Relaxed structures from a DFT study of these cases:
- solid In(hfac)(Me)2; molecular crystal, 8 formula units per primitive cell, an ordered model of a disordered crystal
- gaseous In(hfac)(Me)2; 8 formula units per primitive cell, an ordered model of a disordered crystal

They can include metastable forms, forms that only their symmetry keeps from distorting, and reference structures, such as a clean host or a free molecule. Many lattices were held, and may come from another functional.

The crystal (InC7H7O2F6), relaxed in rev-vdW-DF2 with the lattice free:
{"group": "I4_1/a", "origin": 2, "cell": {"a": 20.63, "c": 10.078}, "sites": [["C", "16f", 0.0141, 0.0672, 0.7542], ["C", "16f", 0.0166, 0.3647, 0.7612], ["C", "16f", 0.0248, 0.1249, 0.1386], ["C", "16f", 0.0469, 0.0523, 0.6368], ["C", "16f", 0.0828, 0.4953, 0.3861], ["C", "16f", 0.1212, 0.4915, 0.518], ["C", "16f", 0.1431, 0.4761, 0.0112], ["F", "16f", 0.0231, 0.1764, 0.8299], ["F", "16f", 0.0279, 0.3384, 0.6407], ["F", "16f", 0.0746, 0.3659, 0.8274], ["F", "16f", 0.0974, 0.0312, 0.3852], ["F", "16f", 0.1212, 0.4302, 0.5673], ["F", "16f", 0.1841, 0.0085, 0.504], ["H", "16f", 0.0221, 0.1381, 0.2441], ["H", "16f", 0.0258, 0.1685, 0.0766], ["H", "16f", 0.0464, 0.0886, 0.5584], ["H", "16f", 0.0683, 0.0953, 0.1203], ["H", "16f", 0.1401, 0.4768, 0.9025], ["H", "16f", 0.147, 0.0259, 0.9502], ["H", "16f", 0.1859, 0.4484, 0.0421], ["In", "16f", 0.0569, 0.4348, 0.0922], ["O", "16f", 0.0075, 0.0338, 0.8598], ["O", "16f", 0.0907, 0.4469, 0.3118]]}

A free molecule (7 C, 6 F, 7 H, 1 In and 2 O atoms), relaxed in rev-vdW-DF2:
23
pbc="F F F"
H 0.088 0.743 2.623
H 0.925 -2.939 -1.353
H 2.235 -1.859 -1.924
H 1.136 -2.636 -3.107
H -1.864 1.518 -1.825
H -2.271 0.469 -3.22
H -0.919 1.636 -3.342
F 3.272 1.609 1.052
F 1.844 3.23 0.652
F 1.856 2.234 2.61
F -1.511 -2.412 2.511
F -3.115 -1.031 1.917
F -1.702 -0.455 3.494
O 1.144 0.806 -0.542
O -1.114 -1.02 0.058
C 0.059 0.436 1.581
C 0.99 1.006 0.701
C -0.894 -0.52 1.202
C 1.998 2.029 1.271
C -1.814 -1.1 2.3
C 1.205 -2.192 -2.107
C -1.453 0.951 -2.67
In -0.095 -0.506 -1.883

A free molecule (7 C, 6 F, 7 H, 1 In and 2 O atoms), relaxed in rev-vdW-DF2:
23
pbc="F F F"
H 0.288 -2.15 1.671
H -1.253 3.773 -0.053
H 0.532 3.878 -0.024
H -0.322 2.837 1.159
H -0.004 -0.396 -3.056
H 0.596 1.137 -3.763
H -1.164 0.839 -3.642
F -1.925 -2.702 2.086
F -3.058 -0.822 2.069
F -3.117 -2.159 0.325
F 3.392 -1.67 -0.133
F 2.596 -2.312 1.81
F 3.446 -0.301 1.587
O -1.5 0.058 -0.08
O 1.447 0.337 -0.228
C 0.174 -1.297 1.008
C -1.127 -0.888 0.677
C 1.335 -0.67 0.534
C -2.312 -1.66 1.3
C 2.702 -1.251 0.963
C -0.327 3.213 0.128
C -0.194 0.681 -3.154
In -0.204 1.526 -1.185

A free molecule (7 C, 6 F, 7 H, 1 In and 2 O atoms), relaxed in rev-vdW-DF2:
23
pbc="F F F"
H 0.936 -1.972 1.649
H -1.703 -0.429 -2.847
H -0.073 0.044 -3.421
H -1.485 1.089 -3.774
H -0.156 2.92 0.994
H -1.698 3.471 0.267
H -0.141 3.986 -0.446
F 3.543 -1.108 -0.806
F 3.665 0.251 0.919
F 3.215 -1.876 1.223
F -2.58 -2.569 1.037
F -2.469 -1.103 2.671
F -1.03 -2.759 2.581
O 1.299 0.48 -0.583
O -1.473 -0.117 0.275
C 0.565 -1.189 0.995
C 1.497 -0.463 0.24
C -0.819 -0.967 0.952
C 2.993 -0.814 0.402
C -1.725 -1.864 1.825
C -1.031 0.418 -3.036
C -0.666 3.164 0.054
In -0.665 1.406 -1.171
